Relaxed crystal structures

RbPdH3 (I4/mcm), relaxed in r2SCAN:
{"group": "I4/mcm", "cell": {"a": 6.485, "c": 6.808}, "sites": [["Rb", "4a", 0, 0, 0.25], ["Pd", "4d", 0, 0.5, 0], ["H", "4b", 0, 0.5, 0.25], ["H", "8h", 0.1798, 0.6798, 0]]}

BaPdH3 (I4/mcm), relaxed in r2SCAN:
{"group": "I4/mcm", "cell": {"a": 5.882, "c": 7.618}, "sites": [["Ba", "4a", 0, 0, 0.25], ["Pd", "4d", 0, 0.5, 0], ["H", "4b", 0, 0.5, 0.25], ["H", "8h", 0.207, 0.707, 0]]}

SrPtH3 (I4/mcm), relaxed in r2SCAN:
{"group": "I4/mcm", "cell": {"a": 5.6, "c": 7.497}, "sites": [["Sr", "4a", 0, 0, 0.25], ["Pt", "4d", 0, 0.5, 0], ["H", "4b", 0, 0.5, 0.25], ["H", "8h", 0.2152, 0.7152, 0]]}

BaCuH3 (I4/mcm), relaxed in r2SCAN:
{"group": "I4/mcm", "cell": {"a": 5.582, "c": 7.891}, "sites": [["Ba", "4a", 0, 0, 0.25], ["Cu", "4d", 0, 0.5, 0], ["H", "4b", 0, 0.5, 0.25], ["H", "8h", 0.2137, 0.7137, 0]]}

RbPdH3 (Pm-3m), relaxed in r2SCAN:
{"group": "Pm-3m", "cell": {"a": 3.877}, "sites": [["Rb", "1a", 0, 0, 0], ["Pd", "1b", 0.5, 0.5, 0.5], ["H", "3c", 0, 0.5, 0.5]]}

LaPtH3 (I4/mcm), relaxed in r2SCAN:
{"group": "I4/mcm", "cell": {"a": 5.548, "c": 7.53}, "sites": [["La", "4a", 0, 0, 0.25], ["Pt", "4d", 0, 0.5, 0], ["H", "4b", 0, 0.5, 0.25], ["H", "8h", 0.2229, 0.7229, 0]]}

RaPdH3 (I4/mcm), relaxed in r2SCAN:
{"group": "I4/mcm", "cell": {"a": 6.076, "c": 7.711}, "sites": [["Ra", "4a", 0, 0, 0.25], ["Pd", "4d", 0, 0.5, 0], ["H", "4b", 0, 0.5, 0.25], ["H", "8h", 0.1982, 0.6982, 0]]}
